Relaxed structures from a DFT study of Ag on Si's site in SiC (P63mc); 4H polytype, hexagonal (h) Si site, neutral

They can include metastable forms, forms that only their symmetry keeps from distorting, and reference structures, such as a clean host or a free molecule. Many lattices were held, and may come from another functional.

A supercell with the defect (1 Ag, 36 C and 35 Si atoms, net moment 3 μB), relaxed in r2SCAN:
72
Lattice="9.228 0 0 4.614 7.9917 0 0 0 10.0714" pbc="T T T"
Si 4.614 2.665 0
Si 3.078 5.326 0
Si 6.151 5.326 0
Si 9.228 5.327 0.004
Si 7.69 7.991 0.004
Si 10.766 7.991 0.004
C 1.732 2.775 1.802
C 7.497 2.775 1.802
C 4.614 7.767 1.802
C 4.614 2.663 1.887
C 3.076 5.327 1.887
C 6.153 5.327 1.887
C 9.229 5.329 1.892
C 7.692 7.99 1.892
C 10.764 7.99 1.892
Si 3.093 1.771 2.524
Si 6.136 1.771 2.523
Ag 9.228 1.775 2.524
Si 4.614 4.439 2.517
Si 7.686 4.456 2.524
Si 10.771 4.455 2.523
Si 6.164 7.09 2.523
Si 9.228 7.103 2.522
Si 12.292 7.091 2.524
C 3.077 1.775 4.414
C 6.152 1.775 4.414
C 4.614 4.439 4.411
C 7.69 4.439 4.414
C 10.767 4.439 4.414
C 6.152 7.103 4.414
C 9.228 7.103 4.415
C 12.304 7.103 4.414
C 9.228 1.775 4.663
Si 3.076 -0.001 5.039
Si 6.153 -0.001 5.039
Si 4.615 2.663 5.033
Si 3.076 5.327 5.033
Si 6.152 5.327 5.033
Si 9.228 5.326 5.039
Si 1.558 2.674 5.065
Si 7.671 2.674 5.065
Si 4.614 7.968 5.065
C 1.551 2.67 6.95
C 4.614 2.661 6.916
C 7.678 2.67 6.949
C 3.075 5.328 6.916
C 6.154 5.328 6.916
C 9.228 5.328 6.925
C 4.615 7.976 6.95
C 7.691 7.99 6.925
C 10.766 7.99 6.925
Si 1.541 0.885 7.558
Si 4.614 0.888 7.555
Si 7.687 0.885 7.558
Si 3.089 3.558 7.552
Si 6.14 3.558 7.552
Si 9.229 3.555 7.558
Si 4.614 6.201 7.552
Si 7.69 6.214 7.555
Si 10.767 6.214 7.555
C 1.541 0.886 9.448
C 4.614 0.888 9.449
C 7.688 0.886 9.448
C 3.092 3.56 9.429
C 6.136 3.56 9.429
C 9.229 3.553 9.448
C 4.615 6.196 9.429
C 7.69 6.214 9.449
C 10.767 6.215 9.449
Si 1.552 2.67 10.041
Si 7.677 2.671 10.041
Si 4.614 7.975 10.041

A supercell with the defect (1 Ag, 128 C and 127 Si atoms, net moment 3 μB), relaxed in r2SCAN:
256
Lattice="12.304 0 0 6.152 10.6556 0 0 0 20.1428" pbc="T T T"
Si 3.074 0 0
Si 6.151 0 0
Si 9.227 -0.001 0
Si 12.303 5.326 0
Si 10.765 7.991 0
Si 13.841 7.99 0
C 1.742 2.781 1.801
C 10.562 2.78 1.801
C 6.151 10.421 1.801
C 4.637 2.667 1.884
C 7.668 2.667 1.884
C 3.09 5.347 1.884
C 6.153 5.328 1.884
C 9.216 5.346 1.885
C 12.303 5.329 1.89
C 4.606 7.972 1.884
C 7.7 7.972 1.885
C 10.766 7.991 1.889
C 13.84 7.991 1.889
C 9.229 10.653 1.89
C 12.303 10.654 1.889
C 15.376 10.653 1.89
Si 3.105 1.774 2.523
Si 6.153 1.773 2.521
Si 9.201 1.772 2.524
Ag 12.306 1.777 2.516
Si 4.618 4.443 2.517
Si 7.689 4.444 2.517
Si 10.751 4.466 2.521
Si 13.855 4.466 2.523
Si 6.154 7.102 2.517
Si 9.228 7.104 2.518
Si 12.304 7.106 2.52
Si 15.379 7.106 2.521
Si 7.705 9.742 2.521
Si 16.902 9.746 2.523
Si 10.768 9.766 2.52
Si 13.839 9.766 2.52
C 3.081 1.779 4.416
C 6.154 1.776 4.415
C 9.226 1.779 4.416
C 4.617 4.442 4.413
C 7.691 4.442 4.413
C 10.764 4.443 4.415
C 13.847 4.444 4.416
C 6.154 7.105 4.413
C 9.23 7.105 4.414
C 12.306 7.105 4.414
C 15.381 7.106 4.415
C 7.692 9.765 4.415
C 10.767 9.769 4.414
C 13.843 9.769 4.414
C 16.919 9.766 4.416
C 12.306 1.778 4.66
Si 3.076 0.001 5.039
Si 6.152 0 5.039
Si 9.229 0.001 5.039
Si 4.617 2.666 5.04
Si 7.688 2.666 5.039
Si 3.079 5.33 5.04
Si 6.153 5.329 5.037
Si 9.226 5.33 5.039
Si 12.304 5.327 5.038
Si 4.615 7.989 5.039
Si 7.691 7.989 5.039
Si 10.766 7.992 5.038
Si 13.842 7.992 5.038
Si 1.559 2.676 5.066
Si 10.746 2.676 5.065
Si 6.153 10.633 5.065
C 3.076 0 6.926
C 6.152 0 6.926
C 9.228 0 6.927
C 4.616 2.665 6.928
C 7.689 2.665 6.928
C 3.078 5.329 6.928
C 6.152 5.328 6.926
C 9.226 5.329 6.928
C 12.304 5.327 6.926
C 4.614 7.99 6.928
C 7.69 7.99 6.928
C 10.766 7.992 6.925
C 13.842 7.992 6.926
C 1.551 2.672 6.954
C 10.753 2.671 6.954
C 6.152 10.641 6.954
Si 1.539 0.886 7.564
Si 4.613 0.888 7.557
Si 7.689 0.888 7.557
Si 10.764 0.886 7.564
Si 3.084 3.556 7.57
Si 6.151 3.551 7.558
Si 9.219 3.556 7.569
Si 12.303 3.553 7.564
Si 4.613 6.215 7.558
Si 7.689 6.215 7.558
Si 10.765 6.215 7.557
Si 13.842 6.215 7.557
Si 6.151 8.869 7.569
Si 9.227 8.878 7.557
Si 12.303 8.879 7.556
Si 15.379 8.878 7.557
C 4.612 0.887 9.45
C 7.688 0.887 9.45
C 10.764 6.214 9.45
C 13.84 6.214 9.45
C 9.226 8.878 9.45
C 12.302 8.878 9.449
C 15.378 8.878 9.45
C 1.537 0.886 9.456
C 10.763 0.886 9.456
C 3.078 3.552 9.459
C 6.15 3.55 9.451
C 9.222 3.553 9.458
C 12.302 3.551 9.455
C 4.612 6.214 9.451
C 7.688 6.214 9.451
C 6.15 8.873 9.458
Si 1.538 2.664 10.076
Si 4.615 2.663 10.076
Si 7.687 2.663 10.076
Si 10.764 2.664 10.076
Si 3.076 5.328 10.076
Si 6.151 5.327 10.073
Si 9.226 5.329 10.076
Si 12.303 5.328 10.074
Si 4.612 7.989 10.076
Si 7.69 7.989 10.076
Si 10.765 7.991 10.072
Si 13.841 7.991 10.072
Si 6.151 10.653 10.076
Si 9.228 10.654 10.074
Si 12.303 10.654 10.072
Si 15.378 10.654 10.074
C 0 0 11.961
C 3.077 -0.001 11.96
C 6.152 -0.001 11.959
C 9.227 -0.001 11.96
C 1.538 2.664 11.961
C 4.615 2.663 11.961
C 7.689 2.663 11.961
C 10.766 2.664 11.961
C 3.076 5.329 11.961
C 6.152 5.328 11.959
C 9.228 5.329 11.961
C 12.304 5.329 11.96
C 4.613 7.991 11.961
C 7.691 7.991 11.961
C 10.766 7.992 11.959
C 13.841 7.992 11.959
Si 3.077 1.776 12.59
Si 6.153 1.775 12.59
Si 9.229 1.776 12.59
Si 12.305 1.777 12.59
Si 4.615 4.441 12.589
Si 7.691 4.441 12.589
Si 10.767 4.441 12.59
Si 13.842 4.441 12.59
Si 6.153 7.104 12.589
Si 9.23 7.105 12.59
Si 12.305 7.105 12.59
Si 15.379 7.105 12.59
Si 7.691 9.768 12.59
Si 10.767 9.768 12.59
Si 13.842 9.768 12.59
Si 16.918 9.768 12.59
C 3.078 1.777 14.482
C 6.154 1.776 14.48
C 9.23 1.777 14.482
C 12.306 1.778 14.482
C 4.616 4.442 14.481
C 7.692 4.442 14.481
C 10.769 4.442 14.482
C 13.844 4.442 14.482
C 6.154 7.106 14.481
C 9.232 7.107 14.48
C 12.306 7.106 14.483
C 15.38 7.107 14.48
C 7.693 9.77 14.482
C 10.769 9.769 14.483
C 13.844 9.769 14.483
C 16.92 9.77 14.482
Si 0.001 0.001 15.104
Si 3.078 0.001 15.105
Si 6.153 0.001 15.107
Si 9.228 0.001 15.105
Si 1.539 2.665 15.104
Si 4.617 2.664 15.102
Si 7.69 2.664 15.102
Si 10.767 2.665 15.104
Si 3.077 5.331 15.102
Si 6.153 5.329 15.104
Si 9.23 5.331 15.102
Si 12.305 5.329 15.105
Si 4.613 7.992 15.102
Si 7.693 7.992 15.102
Si 10.767 7.993 15.107
Si 13.843 7.993 15.107
C 3.077 0 16.992
C 6.152 0 16.994
C 9.227 0 16.992
C 1.54 2.665 16.99
C 4.618 2.662 16.986
C 7.688 2.662 16.986
C 10.765 2.665 16.99
C 6.153 5.328 16.989
C 9.229 5.332 16.986
C 12.304 5.329 16.992
C 15.38 5.332 16.986
C 7.694 7.99 16.986
C 10.767 7.992 16.994
C 13.842 7.992 16.994
C 16.915 7.991 16.986
C 6.152 10.654 16.99
Si 1.539 0.887 17.619
Si 4.614 0.888 17.623
Si 7.689 0.888 17.623
Si 10.764 0.887 17.618
Si 3.083 3.556 17.608
Si 6.152 3.552 17.619
Si 9.221 3.556 17.609
Si 12.304 3.553 17.619
Si 4.614 6.215 17.619
Si 7.69 6.215 17.62
Si 10.765 6.215 17.623
Si 13.842 6.215 17.623
Si 6.152 8.872 17.609
Si 9.227 8.879 17.623
Si 12.303 8.879 17.626
Si 15.379 8.879 17.623
C 1.537 0.886 19.512
C 4.612 0.887 19.518
C 7.688 0.887 19.518
C 10.762 0.885 19.512
C 3.091 3.56 19.49
C 6.15 3.551 19.512
C 9.21 3.56 19.491
C 12.302 3.551 19.513
C 4.613 6.214 19.512
C 7.688 6.214 19.513
C 10.764 6.214 19.518
C 13.84 6.214 19.518
C 6.15 8.859 19.492
C 9.226 8.878 19.518
C 12.302 8.878 19.52
C 15.378 8.878 19.518
Si 1.552 2.672 20.109
Si 4.617 2.665 20.137
Si 7.686 2.665 20.137
Si 10.751 2.67 20.109
Si 3.079 5.329 20.137
Si 6.152 5.327 20.138
Si 9.224 5.329 20.139
Si 4.613 7.987 20.137
Si 7.689 7.987 20.139
Si 6.151 10.639 20.109

A supercell with the defect (1 Ag, 36 C and 35 Si atoms, net moment 3 μB), relaxed in HSE06 with r2SCAN's correction to the forces for the k-mesh:
72
Lattice="9.2062 0 0 4.6031 7.9728 0 0 0 10.0483" pbc="T T T"
Si 4.6 2.658 0
Si 3.067 5.312 0
Si 6.132 5.312 -0.001
Si 9.203 5.313 0.003
Si 7.668 7.971 0.003
Si 10.737 7.971 0.003
C 1.728 2.768 1.798
C 7.479 2.768 1.798
C 4.602 7.75 1.798
C 4.603 2.657 1.883
C 3.069 5.315 1.883
C 6.138 5.314 1.883
C 9.206 5.317 1.887
C 7.674 7.971 1.887
C 10.738 7.971 1.887
Si 3.089 1.768 2.519
Si 6.122 1.768 2.518
Ag 9.209 1.773 2.516
Si 4.606 4.431 2.511
Si 7.67 4.449 2.519
Si 10.747 4.449 2.518
Si 6.153 7.076 2.518
Si 9.208 7.088 2.516
Si 12.264 7.076 2.519
C 3.075 1.777 4.404
C 6.143 1.778 4.404
C 4.609 4.435 4.4
C 7.678 4.436 4.404
C 10.747 4.436 4.404
C 6.144 7.093 4.404
C 9.212 7.093 4.404
C 12.281 7.093 4.404
C 9.212 1.778 4.651
Si 3.071 0.003 5.027
Si 6.141 0.003 5.027
Si 4.606 2.661 5.021
Si 3.072 5.318 5.021
Si 6.14 5.319 5.021
Si 9.209 5.318 5.027
Si 1.559 2.673 5.053
Si 7.653 2.673 5.053
Si 4.606 7.952 5.053
C 3.07 -0.001 6.909
C 6.137 -0.001 6.909
C 1.548 2.665 6.933
C 4.604 2.656 6.899
C 7.66 2.665 6.933
C 6.14 5.316 6.899
C 9.207 5.316 6.909
C 12.274 5.316 6.899
C 4.604 7.958 6.933
Si 1.535 0.882 7.54
Si 4.601 0.885 7.538
Si 7.667 0.882 7.54
Si 3.079 3.548 7.534
Si 6.123 3.548 7.534
Si 9.204 3.545 7.54
Si 4.601 6.184 7.535
Si 7.669 6.198 7.538
Si 10.739 6.198 7.538
C 1.53 0.879 9.425
C 4.597 0.881 9.427
C 7.663 0.879 9.425
C 3.078 3.548 9.406
C 6.115 3.547 9.406
C 9.2 3.541 9.425
C 4.597 6.177 9.406
C 7.665 6.195 9.427
C 10.735 6.195 9.427
Si 1.545 2.663 10.015
Si 7.655 2.663 10.015
Si 4.599 7.955 10.015

A supercell with the defect (1 Ag, 36 C and 35 Si atoms, net moment 3 μB), relaxed in PBEsol with r2SCAN's correction to the forces for the k-mesh:
72
Lattice="9.2371 0 0 4.6185 7.9995 0 0 0 10.0796" pbc="T T T"
Si 4.615 2.666 0.001
Si 3.076 5.33 0.001
Si 6.153 5.33 0.001
Si 9.233 5.331 0.003
Si 7.694 7.997 0.003
Si 10.773 7.997 0.003
C 1.719 2.769 1.809
C 7.518 2.769 1.809
C 4.618 7.792 1.809
C 4.618 2.665 1.889
C 3.079 5.332 1.889
C 6.158 5.332 1.889
C 9.237 5.335 1.892
C 7.7 7.997 1.892
C 10.774 7.997 1.892
Si 3.095 1.773 2.527
Si 6.147 1.773 2.527
Ag 9.24 1.779 2.523
Si 4.621 4.446 2.52
Si 7.698 4.46 2.527
Si 10.781 4.46 2.527
Si 6.172 7.104 2.527
Si 9.24 7.112 2.523
Si 12.307 7.104 2.527
C 3.086 1.784 4.418
C 6.164 1.784 4.418
C 4.625 4.45 4.415
C 7.704 4.451 4.418
C 10.783 4.451 4.418
C 6.165 7.116 4.418
C 9.243 7.117 4.418
C 12.322 7.116 4.418
C 9.243 1.784 4.645
Si 3.082 0.004 5.042
Si 6.161 0.004 5.042
Si 4.622 2.67 5.037
Si 3.082 5.337 5.037
Si 6.161 5.337 5.037
Si 9.24 5.336 5.042
Si 1.561 2.681 5.064
Si 7.683 2.681 5.064
Si 4.622 7.982 5.064
C 4.619 2.664 6.922
C 6.16 5.334 6.922
C 9.238 5.334 6.93
C 12.315 5.334 6.922
C 7.699 7.999 6.93
C 10.776 7.999 6.93
C 1.552 2.673 6.953
C 7.686 2.673 6.953
C 4.619 7.986 6.953
Si 1.541 0.885 7.562
Si 4.617 0.887 7.561
Si 7.693 0.885 7.562
Si 3.089 3.56 7.557
Si 6.144 3.56 7.557
Si 9.235 3.556 7.562
Si 4.617 6.206 7.557
Si 7.695 6.219 7.561
Si 10.775 6.219 7.561
C 3.087 3.559 9.438
C 6.136 3.559 9.438
C 4.612 6.199 9.438
C 1.536 0.882 9.453
C 4.612 0.884 9.457
C 7.688 0.882 9.453
C 9.23 3.553 9.453
C 7.69 6.216 9.457
C 10.77 6.216 9.457
Si 1.546 2.67 10.051
Si 7.684 2.67 10.051
Si 4.615 7.986 10.051
